Relaxed structures from a DFT study of C at the coincidence interface of Cu(111) with N-terminated TiN(111)

They can include metastable forms and reference structures, such as a clean host or a free molecule. Learned potentials proposed many of the starting structures, and made any amorphous part.

A slab (CCu83N36Ti27), relaxed in r2SCAN with the first 30 atoms held:
147
Lattice="7.5849 4.3791 0 -7.5849 4.3791 0 0 0 34.14" pbc="T T F"
Ti -0.851 1.46 12.562
Ti -3.37 2.925 12.562
Ti 1.687 2.925 12.562
Ti -5.908 4.39 12.562
Ti -0.851 4.39 12.562
Ti 4.206 4.39 12.562
Ti -3.38 5.839 12.562
Ti 1.677 5.839 12.562
Ti -0.842 7.304 12.562
N -5.062 2.925 13.506
N -0.005 2.925 13.506
N 5.052 2.925 13.506
N -0.005 0.006 13.638
N -2.534 1.465 13.649
N 2.523 1.465 13.649
N -2.534 4.385 13.638
N 2.523 4.385 13.638
N -0.005 5.844 13.649
Cu -1.256 0.756 15.253
Cu -2.558 2.927 15.253
Cu 2.499 2.927 15.253
Cu -6.316 5.093 15.253
Cu -3.784 5.134 15.253
Cu -1.259 5.093 15.253
Cu 1.273 5.135 15.253
Cu 3.798 5.093 15.253
Cu -0.029 7.306 15.253
Cu -5.062 2.925 15.401
Cu -0.005 2.925 15.401
Cu 5.052 2.925 15.401
N -0.005 0.006 6.502
N -2.534 1.466 6.502
N 2.523 1.466 6.502
N -5.062 2.925 6.502
N -0.005 2.925 6.502
N 5.051 2.925 6.502
N -2.534 4.385 6.501
N 2.523 4.385 6.502
N -0.005 5.845 6.502
Ti 0.837 1.466 7.309
Ti -1.691 2.925 7.309
Ti 3.366 2.925 7.309
Ti -4.219 4.385 7.309
Ti 0.837 4.385 7.309
Ti 5.894 4.385 7.309
Ti -1.691 5.845 7.309
Ti 3.366 5.845 7.309
Ti 0.838 7.304 7.309
N -0.848 1.465 8.846
N -3.375 2.925 8.846
N 1.681 2.925 8.846
N -5.905 4.385 8.846
N -0.848 4.385 8.846
N 4.208 4.385 8.846
N -3.376 5.844 8.846
N 1.68 5.844 8.846
N -0.847 7.304 8.846
Ti -0.005 0.005 9.991
Ti -2.533 1.464 9.992
Ti 2.523 1.464 9.992
Ti -5.061 2.924 9.994
Ti -0.004 2.924 9.993
Ti 5.052 2.924 9.994
Ti -2.533 4.384 9.991
Ti 2.524 4.384 9.992
Ti -0.005 5.844 9.992
N 0.838 1.465 11.236
N -1.69 2.925 11.236
N 3.366 2.924 11.236
N -4.219 4.384 11.236
N 0.837 4.384 11.236
N 5.894 4.384 11.236
N -1.69 5.844 11.237
N 3.367 5.844 11.237
N 0.838 7.304 11.236
Cu -0.004 0.006 17.31
Cu -2.533 4.387 17.307
Cu 2.524 4.387 17.308
Cu -1.281 2.195 17.355
Cu 1.264 2.185 17.354
Cu 3.774 2.197 17.355
Cu -5.054 4.399 17.353
Cu 0.003 4.396 17.355
Cu 5.059 4.396 17.353
Cu -1.263 6.564 17.352
Cu 1.249 6.577 17.354
Cu 3.795 6.564 17.355
Cu -2.533 1.462 19.426
Cu -0.006 1.461 19.413
Cu 2.519 1.47 19.425
Cu -6.325 3.662 19.41
Cu -3.792 3.661 19.404
Cu -1.273 3.659 19.403
Cu 1.266 3.66 19.409
Cu 3.783 3.661 19.41
Cu 6.32 3.657 19.407
Cu -2.535 5.844 19.405
Cu -0.002 5.85 19.418
Cu 2.526 5.844 19.41
Cu -1.263 0.732 21.486
Cu 1.263 0.741 21.495
Cu -5.05 2.936 21.474
Cu -2.53 2.927 21.472
Cu 0.001 2.927 21.464
Cu 2.524 2.934 21.49
Cu 5.052 2.932 21.471
Cu -3.796 5.124 21.471
Cu -1.265 5.123 21.464
Cu 1.272 5.126 21.474
Cu 3.79 5.118 21.494
Cu 0.005 7.314 21.478
Cu -1.268 2.189 23.53
Cu 3.785 2.201 23.544
Cu -5.049 4.391 23.549
Cu -2.537 4.392 23.515
Cu 0.01 4.397 23.504
Cu -1.267 6.585 23.529
Cu 1.275 6.589 23.541
Cu 0 0.014 23.567
Cu -3.794 2.196 23.556
Cu 1.254 2.203 23.567
Cu 2.51 4.385 23.573
Cu 5.049 4.384 23.552
Cu -1.248 3.693 25.502
Cu -2.514 1.46 25.608
Cu 2.532 1.461 25.607
Cu -3.75 3.649 25.619
Cu -6.298 3.663 25.611
Cu 3.767 3.667 25.608
Cu 6.325 3.658 25.61
Cu 2.524 5.844 25.63
Cu -2.533 5.868 25.589
Cu 0.012 5.878 25.563
Cu -0.006 1.473 25.671
Cu 1.211 3.62 25.683
C -0.207 3.758 27.196
Cu 2.578 2.909 27.648
Cu -2.169 2.954 27.605
Cu -6.253 5.07 27.642
Cu -3.753 5.113 27.648
Cu 3.838 5.165 27.649
Cu -4.975 2.909 27.656
Cu 5.049 2.966 27.662
Cu 6.358 5.045 27.659
Cu 1.24 5.06 27.676
Cu -1.28 5.266 27.675
Cu 0.06 7.32 27.657

A slab (CCu84N36Ti27), relaxed in r2SCAN with the first 30 atoms held:
148
Lattice="7.5849 4.3791 0 -7.5849 4.3791 0 0 0 34.14" pbc="T T F"
Ti -0.851 1.46 12.562
Ti -3.37 2.925 12.562
Ti 1.687 2.925 12.562
Ti -5.908 4.39 12.562
Ti -0.851 4.39 12.562
Ti 4.206 4.39 12.562
Ti -3.38 5.839 12.562
Ti 1.677 5.839 12.562
Ti -0.842 7.304 12.562
N -5.062 2.925 13.506
N -0.005 2.925 13.506
N 5.052 2.925 13.506
N -0.005 0.006 13.638
N -2.534 1.465 13.649
N 2.523 1.465 13.649
N -2.534 4.385 13.638
N 2.523 4.385 13.638
N -0.005 5.844 13.649
Cu -1.256 0.756 15.253
Cu -2.558 2.927 15.253
Cu 2.499 2.927 15.253
Cu -6.316 5.093 15.253
Cu -3.784 5.134 15.253
Cu -1.259 5.093 15.253
Cu 1.273 5.135 15.253
Cu 3.798 5.093 15.253
Cu -0.029 7.306 15.253
Cu -5.062 2.925 15.401
Cu -0.005 2.925 15.401
Cu 5.052 2.925 15.401
N -0.005 0.005 6.502
N -2.533 1.465 6.502
N 2.523 1.465 6.502
N -5.061 2.924 6.502
N -0.005 2.924 6.502
N 5.052 2.924 6.502
N -2.533 4.384 6.502
N 2.523 4.384 6.502
N -0.005 5.844 6.502
Ti 0.838 1.465 7.309
Ti -1.69 2.924 7.309
Ti 3.366 2.924 7.309
Ti -4.219 4.384 7.309
Ti 0.838 4.384 7.309
Ti 5.894 4.384 7.309
Ti -1.69 5.844 7.309
Ti 3.366 5.844 7.309
Ti 0.838 7.304 7.309
N -0.848 1.464 8.846
N -3.375 2.924 8.846
N 1.681 2.925 8.846
N -5.904 4.385 8.846
N -0.848 4.385 8.846
N 4.208 4.385 8.846
N -3.376 5.843 8.846
N 1.68 5.843 8.846
N -0.847 7.304 8.846
Ti -0.005 0.005 9.992
Ti -2.533 1.464 9.993
Ti 2.524 1.464 9.992
Ti -5.061 2.924 9.993
Ti -0.004 2.924 9.993
Ti 5.052 2.924 9.994
Ti -2.533 4.384 9.992
Ti 2.524 4.384 9.992
Ti -0.005 5.843 9.992
N 0.838 1.465 11.236
N -1.69 2.924 11.236
N 3.366 2.924 11.236
N -4.219 4.384 11.236
N 0.838 4.384 11.236
N 5.894 4.384 11.236
N -1.69 5.844 11.236
N 3.367 5.844 11.236
N 0.838 7.303 11.236
Cu -0.006 0.004 17.308
Cu -2.534 4.382 17.308
Cu 2.523 4.383 17.308
Cu -1.281 2.195 17.355
Cu 1.265 2.183 17.354
Cu 3.774 2.195 17.352
Cu -5.054 4.393 17.353
Cu 0.002 4.394 17.354
Cu 5.059 4.394 17.355
Cu -1.264 6.563 17.353
Cu 1.246 6.573 17.353
Cu 3.793 6.563 17.355
Cu -2.534 1.463 19.421
Cu -0.007 1.458 19.407
Cu 2.523 1.463 19.422
Cu -6.329 3.655 19.407
Cu -3.793 3.654 19.411
Cu -1.273 3.656 19.407
Cu 1.262 3.653 19.409
Cu 3.783 3.655 19.406
Cu 6.32 3.654 19.411
Cu -2.536 5.838 19.408
Cu -0.006 5.843 19.422
Cu 2.521 5.837 19.406
Cu -1.266 0.736 21.48
Cu 1.26 0.735 21.48
Cu -5.059 2.921 21.471
Cu -2.529 2.923 21.479
Cu -0.002 2.923 21.471
Cu 2.526 2.924 21.479
Cu 5.052 2.924 21.471
Cu -3.794 5.113 21.48
Cu -1.266 5.111 21.48
Cu 1.262 5.112 21.479
Cu 3.788 5.111 21.479
Cu -0.002 7.303 21.48
Cu -0.005 0.005 23.543
Cu -1.267 2.193 23.544
Cu 1.259 2.196 23.547
Cu 3.787 2.192 23.542
Cu -5.062 4.383 23.54
Cu -2.53 4.38 23.543
Cu -0.001 4.378 23.547
Cu 2.52 4.379 23.548
Cu 5.049 4.38 23.541
Cu -1.268 6.569 23.54
Cu 1.259 6.57 23.542
Cu 3.785 6.569 23.541
Cu -0.006 1.471 25.609
Cu 2.532 1.466 25.604
Cu -3.793 3.649 25.586
Cu -1.26 3.645 25.609
Cu 3.787 3.645 25.605
Cu -6.323 3.663 25.597
Cu 1.264 3.654 25.634
Cu 6.317 3.655 25.586
Cu -2.521 5.836 25.597
Cu 0.003 5.846 25.604
Cu 2.518 5.842 25.605
Cu 5.042 5.835 25.596
Cu -2.572 2.892 27.626
Cu -5.057 2.977 27.628
Cu -3.743 5.078 27.628
Cu 6.271 5.091 27.626
Cu -2.482 7.275 27.628
Cu -0.005 7.363 27.628
Cu 1.264 0.746 27.651
Cu 2.661 2.831 27.73
Cu -0.114 2.857 27.738
Cu -1.254 5.107 27.651
Cu 3.769 5.1 27.651
Cu 1.25 5.274 27.73
C 1.289 3.668 28.581

A slab (CCu84N36Ti27), relaxed in r2SCAN with the first 30 atoms held:
148
Lattice="7.5849 4.3791 0 -7.5849 4.3791 0 0 0 34.14" pbc="T T F"
Ti -0.851 1.46 12.562
Ti -3.37 2.925 12.562
Ti 1.687 2.925 12.562
Ti -5.908 4.39 12.562
Ti -0.851 4.39 12.562
Ti 4.206 4.39 12.562
Ti -3.38 5.839 12.562
Ti 1.677 5.839 12.562
Ti -0.842 7.304 12.562
N -5.062 2.925 13.506
N -0.005 2.925 13.506
N 5.052 2.925 13.506
N -0.005 0.006 13.638
N -2.534 1.465 13.649
N 2.523 1.465 13.649
N -2.534 4.385 13.638
N 2.523 4.385 13.638
N -0.005 5.844 13.649
Cu -1.256 0.756 15.253
Cu -2.558 2.927 15.253
Cu 2.499 2.927 15.253
Cu -6.316 5.093 15.253
Cu -3.784 5.134 15.253
Cu -1.259 5.093 15.253
Cu 1.273 5.135 15.253
Cu 3.798 5.093 15.253
Cu -0.029 7.306 15.253
Cu -5.062 2.925 15.401
Cu -0.005 2.925 15.401
Cu 5.052 2.925 15.401
N -0.005 0.005 6.501
N -2.533 1.465 6.502
N 2.524 1.464 6.502
N -5.061 2.924 6.502
N -0.005 2.924 6.502
N 5.052 2.924 6.501
N -2.533 4.384 6.502
N 2.524 4.384 6.501
N -0.005 5.844 6.502
Ti 0.838 1.465 7.309
Ti -1.69 2.924 7.309
Ti 3.367 2.924 7.309
Ti -4.218 4.384 7.309
Ti 0.838 4.384 7.309
Ti 5.895 4.384 7.309
Ti -1.69 5.844 7.309
Ti 3.367 5.844 7.309
Ti 0.838 7.303 7.309
N -0.848 1.464 8.846
N -3.375 2.924 8.846
N 1.682 2.924 8.846
N -5.904 4.384 8.846
N -0.848 4.385 8.846
N 4.209 4.385 8.846
N -3.376 5.843 8.846
N 1.681 5.843 8.846
N -0.847 7.304 8.846
Ti -0.004 0.004 9.992
Ti -2.533 1.464 9.993
Ti 2.524 1.464 9.992
Ti -5.061 2.924 9.993
Ti -0.004 2.924 9.994
Ti 5.052 2.924 9.993
Ti -2.533 4.384 9.992
Ti 2.524 4.384 9.991
Ti -0.005 5.843 9.992
N 0.838 1.465 11.236
N -1.69 2.924 11.236
N 3.366 2.924 11.236
N -4.219 4.384 11.236
N 0.838 4.384 11.236
N 5.894 4.384 11.236
N -1.69 5.844 11.236
N 3.366 5.844 11.236
N 0.838 7.303 11.236
Cu -0.004 0.006 17.307
Cu -2.532 4.385 17.309
Cu 2.524 4.385 17.309
Cu -1.281 2.198 17.354
Cu 1.265 2.186 17.355
Cu 3.776 2.196 17.352
Cu -5.053 4.395 17.355
Cu 0.003 4.396 17.351
Cu 5.058 4.395 17.354
Cu -1.265 6.562 17.355
Cu 1.248 6.575 17.354
Cu 3.793 6.564 17.351
Cu -2.533 1.466 19.419
Cu -0.006 1.462 19.406
Cu 2.524 1.466 19.42
Cu -6.328 3.658 19.406
Cu -3.79 3.656 19.41
Cu -1.269 3.66 19.41
Cu 1.265 3.659 19.41
Cu 3.784 3.657 19.41
Cu 6.321 3.657 19.405
Cu -2.536 5.84 19.411
Cu -0.004 5.845 19.419
Cu 2.526 5.842 19.41
Cu -1.264 0.738 21.475
Cu 1.262 0.737 21.476
Cu -5.057 2.928 21.472
Cu -2.526 2.927 21.48
Cu 0 2.927 21.471
Cu 2.525 2.926 21.481
Cu 5.057 2.928 21.472
Cu -3.796 5.116 21.481
Cu -1.266 5.12 21.482
Cu 1.264 5.12 21.481
Cu 3.794 5.115 21.482
Cu 0 7.308 21.475
Cu -0.002 0.007 23.536
Cu -3.795 2.196 23.539
Cu -1.263 2.193 23.546
Cu 1.259 2.192 23.547
Cu 3.79 2.197 23.54
Cu -5.064 4.386 23.547
Cu -2.531 4.386 23.543
Cu -0.003 4.387 23.539
Cu 2.526 4.386 23.543
Cu 5.06 4.386 23.546
Cu -1.264 6.581 23.546
Cu 1.261 6.581 23.546
Cu -2.529 1.471 25.604
Cu 0.001 1.456 25.617
Cu 2.53 1.469 25.602
Cu -1.264 3.649 25.595
Cu 1.264 3.646 25.594
Cu -6.331 3.665 25.618
Cu -3.803 3.664 25.594
Cu 3.804 3.663 25.594
Cu 6.334 3.666 25.617
Cu 0.002 5.845 25.604
Cu -2.518 5.855 25.594
Cu 2.52 5.853 25.595
Cu 2.562 2.948 27.626
Cu 5.062 2.931 27.648
Cu -2.561 2.951 27.63
Cu -3.759 5.137 27.626
Cu -1.264 5.08 27.629
Cu 1.267 5.079 27.629
Cu 3.76 5.136 27.629
Cu -1.359 0.799 27.724
Cu 1.354 0.791 27.724
Cu -5.057 2.928 27.65
Cu 0 2.928 27.65
Cu 0.005 7.195 27.724
C -0.007 0.005 28.659

A slab (CCu84N36Ti27), relaxed in r2SCAN with the first 30 atoms held:
148
Lattice="7.5849 4.3791 0 -7.5849 4.3791 0 0 0 34.14" pbc="T T F"
Ti -0.851 1.46 12.562
Ti -3.37 2.925 12.562
Ti 1.687 2.925 12.562
Ti -5.908 4.39 12.562
Ti -0.851 4.39 12.562
Ti 4.206 4.39 12.562
Ti -3.38 5.839 12.562
Ti 1.677 5.839 12.562
Ti -0.842 7.304 12.562
N -5.062 2.925 13.506
N -0.005 2.925 13.506
N 5.052 2.925 13.506
N -0.005 0.006 13.638
N -2.534 1.465 13.649
N 2.523 1.465 13.649
N -2.534 4.385 13.638
N 2.523 4.385 13.638
N -0.005 5.844 13.649
Cu -1.256 0.756 15.253
Cu -2.558 2.927 15.253
Cu 2.499 2.927 15.253
Cu -6.316 5.093 15.253
Cu -3.784 5.134 15.253
Cu -1.259 5.093 15.253
Cu 1.273 5.135 15.253
Cu 3.798 5.093 15.253
Cu -0.029 7.306 15.253
Cu -5.062 2.925 15.401
Cu -0.005 2.925 15.401
Cu 5.052 2.925 15.401
N -0.005 0.006 6.502
N -2.534 1.466 6.502
N 2.523 1.466 6.502
N -5.062 2.925 6.501
N -0.005 2.925 6.501
N 5.051 2.925 6.501
N -2.534 4.385 6.501
N 2.523 4.385 6.502
N -0.005 5.845 6.502
Ti 0.837 1.466 7.309
Ti -1.691 2.925 7.309
Ti 3.366 2.925 7.309
Ti -4.219 4.385 7.309
Ti 0.837 4.385 7.309
Ti 5.894 4.385 7.309
Ti -1.691 5.845 7.309
Ti 3.366 5.845 7.309
Ti 0.838 7.304 7.309
N -0.848 1.465 8.846
N -3.375 2.925 8.846
N 1.681 2.925 8.846
N -5.905 4.385 8.846
N -0.848 4.385 8.846
N 4.208 4.385 8.846
N -3.376 5.844 8.846
N 1.68 5.844 8.846
N -0.847 7.304 8.846
Ti -0.005 0.005 9.991
Ti -2.533 1.464 9.992
Ti 2.524 1.464 9.992
Ti -5.061 2.924 9.994
Ti -0.004 2.924 9.993
Ti 5.052 2.924 9.994
Ti -2.533 4.384 9.991
Ti 2.524 4.384 9.992
Ti -0.004 5.844 9.992
N 0.838 1.465 11.237
N -1.69 2.925 11.236
N 3.366 2.924 11.237
N -4.219 4.385 11.236
N 0.838 4.384 11.236
N 5.894 4.384 11.236
N -1.69 5.844 11.237
N 3.367 5.844 11.237
N 0.838 7.304 11.236
Cu -0.003 0.006 17.311
Cu -2.534 4.383 17.307
Cu 2.522 4.384 17.307
Cu -1.282 2.196 17.352
Cu 1.265 2.185 17.353
Cu 3.776 2.196 17.354
Cu -5.053 4.395 17.353
Cu 0.001 4.396 17.357
Cu 5.061 4.396 17.352
Cu -1.262 6.564 17.352
Cu 1.246 6.575 17.353
Cu 3.793 6.562 17.357
Cu -2.531 1.464 19.424
Cu -0.005 1.464 19.409
Cu 2.523 1.465 19.418
Cu -6.325 3.656 19.409
Cu -3.792 3.654 19.408
Cu -1.274 3.656 19.409
Cu 1.263 3.657 19.408
Cu 3.786 3.66 19.403
Cu 6.324 3.658 19.409
Cu -2.532 5.839 19.404
Cu -0.005 5.847 19.424
Cu 2.52 5.839 19.409
Cu -1.259 0.74 21.485
Cu 1.265 0.738 21.479
Cu -5.054 2.924 21.476
Cu -2.528 2.924 21.485
Cu -0.002 2.931 21.476
Cu 2.527 2.931 21.469
Cu 5.061 2.929 21.462
Cu -3.79 5.113 21.469
Cu -1.264 5.116 21.48
Cu 1.262 5.119 21.485
Cu 3.792 5.117 21.48
Cu 0.005 7.31 21.485
Cu -1.264 2.197 23.546
Cu 1.26 2.199 23.541
Cu 3.793 2.198 23.506
Cu -5.056 4.382 23.541
Cu -2.531 4.384 23.543
Cu 2.525 4.386 23.543
Cu 5.059 4.386 23.542
Cu -1.264 6.578 23.541
Cu 1.264 6.576 23.546
Cu 0.004 0.009 23.553
Cu -3.794 2.191 23.554
Cu -0.005 4.388 23.555
Cu -2.519 1.454 25.608
Cu 0.009 1.481 25.608
Cu 2.517 1.46 25.591
Cu -3.79 3.627 25.617
Cu -6.304 3.657 25.608
Cu -1.276 3.655 25.609
Cu 1.24 3.674 25.617
Cu 3.791 3.676 25.599
Cu 6.348 3.672 25.614
Cu -2.513 5.834 25.598
Cu 2.522 5.837 25.609
Cu -0.006 5.861 25.608
C 3.788 2.194 26.927
Cu 1.26 0.735 27.675
Cu -1.216 0.768 27.671
Cu -2.514 2.876 27.674
Cu -0.037 2.95 27.672
Cu -1.243 5.109 27.678
Cu 3.797 5.138 27.678
Cu 1.227 5.154 27.674
Cu 0.051 7.333 27.671
Cu 2.529 7.262 27.672
Cu 2.375 3.034 27.818
Cu 5.219 3.021 27.808
Cu -3.776 4.929 27.819
